Relaxed structures: Fm-3m TiN(100) on Fm-3m HfO2(110)

6 cells of TiN(100) on 3 of HfO2(110), with [011] along [1-1-2]; the film is strained by +3.1% and −2.8% in the plane and +0.1% along its normal. The learned potential PET-MAD placed the film on the substrate, for up to three pairs of terminations. DFT then relaxed up to 6 Å on each side of the interface, with the rest of the substrate held and the rest of the film rigid, and the same atoms of each slab alone.

The interface (33 Hf, 36 N, 66 O and 36 Ti atoms), relaxed in r2SCAN+rVV10:
171
Lattice="3.5624 5.0379 0 -7.1247 5.0379 0 0 0 44.8" pbc="T T F"
O -5.343 3.824 6.878
O -1.781 3.824 6.878
O 1.782 3.824 6.878
O -5.343 6.25 6.88
O -1.781 6.25 6.88
O 1.782 6.25 6.88
Hf -3.561 5.034 7.135
Hf 0.001 5.034 7.135
Hf -3.561 10.072 7.135
Hf -1.779 2.517 8.533
Hf -5.342 7.554 8.533
Hf -1.779 7.554 8.533
O 0.001 1.262 8.705
O -3.56 3.763 8.704
O 0.002 3.763 8.704
O -3.561 6.3 8.705
O 0.001 6.3 8.705
O -3.56 8.801 8.704
O -1.78 1.262 10.485
O -5.343 3.783 10.485
O -1.781 3.783 10.485
O 1.782 3.783 10.485
O -5.343 6.3 10.485
O -1.78 6.3 10.485
Hf -0.001 0 10.557
Hf -3.563 5.038 10.557
Hf -0.001 5.038 10.557
O 0 1.26 12.27
Hf -1.781 2.519 12.27
Hf 1.781 2.519 12.27
O -3.562 3.778 12.27
O 0 3.779 12.27
O -3.562 6.297 12.27
O 0 6.297 12.27
Hf -1.781 7.557 12.27
O -3.562 8.816 12.27
Hf 0 0 14.052
O -1.781 1.259 14.052
O -5.344 3.778 14.052
O -1.781 3.778 14.052
O 1.781 3.779 14.052
Hf -3.562 5.038 14.052
Hf 0 5.038 14.052
O -5.343 6.297 14.052
O -1.781 6.297 14.052
O 0 1.26 15.833
Hf -1.781 2.519 15.833
Hf 1.781 2.519 15.833
O -3.562 3.778 15.833
O 0 3.779 15.833
O -3.562 6.297 15.833
O 0 6.297 15.833
Hf -1.781 7.557 15.833
O -3.562 8.816 15.833
Hf 0 0 17.614
O -1.781 1.259 17.614
O -5.344 3.778 17.614
O -1.781 3.778 17.614
O 1.781 3.779 17.614
Hf -3.562 5.038 17.614
Hf 0 5.038 17.614
O -5.343 6.297 17.614
O -1.781 6.297 17.614
O 0 1.26 19.395
Hf -1.781 2.519 19.395
Hf 1.781 2.519 19.395
O -3.562 3.778 19.395
O 0 3.779 19.395
O -3.562 6.297 19.395
O 0 6.297 19.395
Hf -1.781 7.557 19.395
O -3.562 8.816 19.395
O 1.76 3.947 21.12
Hf 3.529 5.008 21.147
O -1.818 1.396 21.159
O -5.359 3.897 21.237
O -1.801 3.885 21.163
Hf -0.001 5.02 21.214
O -1.752 6.412 21.155
Hf -3.548 5.125 21.257
O -5.262 6.442 21.314
Hf -1.796 2.543 22.812
O -0.153 1.045 22.944
O -0.082 3.567 22.87
O -3.538 3.687 22.917
Hf -1.786 7.572 22.938
O -3.658 8.561 22.88
O 0.077 6.182 23.061
Hf 1.627 2.479 23.175
O -3.143 6.055 23.174
O -5.272 6.074 24.575
Hf -3.54 9.854 24.569
O 1.637 3.961 24.701
Hf -3.59 4.735 24.823
O -1.934 8.604 24.773
Hf 0.43 5.664 25.088
O -3.122 2.711 25.225
O -1.56 5.198 25.211
O -1.066 1.286 25.303
N -3.637 4.863 27.069
N 0.556 5.651 27.219
N -4.118 9.05 27.189
Ti -0.822 1.166 27.297
Ti -3.261 2.762 27.286
Ti -1.574 5.24 27.307
N -5.941 6.539 27.31
N -1.174 3.186 27.357
Ti 0.907 3.523 27.404
Ti -5.661 4.357 27.416
Ti -3.88 6.983 27.431
N -1.802 7.347 27.351
N -0.902 1.077 29.382
N -3.271 2.744 29.386
Ti -1.201 3.166 29.426
N 0.881 3.589 29.391
N -5.649 4.419 29.394
Ti -3.556 4.825 29.363
N -1.491 5.262 29.389
Ti 0.572 5.7 29.356
Ti -5.96 6.514 29.431
N -3.866 6.945 29.389
Ti -1.774 7.345 29.431
Ti -4.164 9.074 29.412
Ti -0.903 1.063 31.484
Ti -3.278 2.742 31.48
N -1.195 3.165 31.53
Ti 0.895 3.592 31.47
Ti -5.648 4.42 31.477
N -3.571 4.841 31.51
Ti -1.495 5.263 31.479
N 0.586 5.686 31.512
N -5.946 6.524 31.533
Ti -3.868 6.944 31.473
N -1.79 7.358 31.53
N -4.161 9.044 31.522
N -0.897 1.065 33.6
N -3.272 2.744 33.6
Ti -1.196 3.165 33.628
N 0.884 3.583 33.6
N -5.647 4.423 33.6
Ti -3.571 4.844 33.628
N -1.491 5.263 33.6
Ti 0.585 5.684 33.628
Ti -5.946 6.523 33.628
N -3.866 6.942 33.6
Ti -1.79 7.363 33.628
Ti -4.165 9.042 33.628
Ti -0.899 1.064 35.709
Ti -3.274 2.743 35.709
N -1.194 3.163 35.727
Ti 0.882 3.583 35.709
Ti -5.649 4.422 35.709
N -3.569 4.842 35.727
Ti -1.493 5.262 35.709
N 0.587 5.681 35.727
N -5.944 6.521 35.727
Ti -3.868 6.941 35.709
N -1.788 7.361 35.727
N -4.163 9.04 35.727
Ti -1.194 3.162 37.706
Ti -3.569 4.842 37.706
Ti 0.587 5.681 37.706
Ti -5.944 6.521 37.706
Ti -1.788 7.361 37.706
Ti -4.163 9.04 37.706
N -0.897 1.066 37.884
N -3.272 2.745 37.884
N 0.884 3.585 37.884
N -5.647 4.425 37.884
N -1.491 5.264 37.884
N -3.866 6.944 37.884

The strained slab of Fm-3m TiN(100) alone (36 N and 36 Ti atoms), relaxed in r2SCAN+rVV10:
72
Lattice="3.5624 5.0379 0 -7.1247 5.0379 0 0 0 24" pbc="T T F"
N -1.194 3.149 6.683
N -3.569 4.828 6.683
N 0.587 5.668 6.683
N -5.944 6.507 6.683
N -1.788 7.347 6.683
N -4.163 9.026 6.683
Ti -0.898 1.049 6.851
Ti -3.272 2.729 6.851
Ti 0.884 3.568 6.851
Ti -5.648 4.408 6.851
Ti -1.491 5.247 6.851
Ti -3.866 6.927 6.851
N -0.898 1.05 8.824
N -3.272 2.729 8.824
N 0.884 3.569 8.824
N -5.647 4.408 8.824
N -1.491 5.248 8.824
N -3.866 6.927 8.824
Ti -1.194 3.149 8.864
Ti -3.569 4.828 8.864
Ti 0.587 5.668 8.864
Ti -5.944 6.508 8.864
Ti -1.788 7.347 8.864
Ti -4.163 9.027 8.864
Ti -0.897 1.049 10.915
Ti -3.272 2.728 10.915
Ti 0.884 3.568 10.915
Ti -5.647 4.408 10.916
Ti -1.491 5.247 10.915
Ti -3.866 6.926 10.916
N -1.194 3.148 10.972
N -3.569 4.828 10.972
N 0.587 5.667 10.972
N -5.944 6.507 10.972
N -1.788 7.347 10.972
N -4.163 9.026 10.972
N -0.896 1.05 13.043
N -3.271 2.729 13.043
N 0.885 3.568 13.043
N -5.646 4.408 13.043
N -1.49 5.248 13.043
N -3.865 6.927 13.043
Ti -1.195 3.15 13.071
Ti -3.57 4.829 13.071
Ti 0.586 5.669 13.071
Ti -5.945 6.508 13.071
Ti -1.789 7.348 13.071
Ti -4.164 9.027 13.071
Ti -0.898 1.049 15.152
Ti -3.273 2.728 15.152
N -1.193 3.147 15.17
Ti 0.883 3.568 15.152
Ti -5.648 4.407 15.152
N -3.568 4.827 15.17
Ti -1.492 5.247 15.152
N 0.588 5.666 15.17
N -5.943 6.506 15.17
Ti -3.866 6.926 15.152
N -1.787 7.346 15.17
N -4.162 9.025 15.17
Ti -1.193 3.147 17.149
Ti -3.568 4.827 17.149
Ti 0.588 5.666 17.149
Ti -5.943 6.506 17.149
Ti -1.787 7.345 17.149
Ti -4.162 9.025 17.149
N -0.896 1.051 17.327
N -3.271 2.73 17.327
N 0.885 3.57 17.327
N -5.646 4.409 17.327
N -1.49 5.249 17.327
N -3.865 6.928 17.327
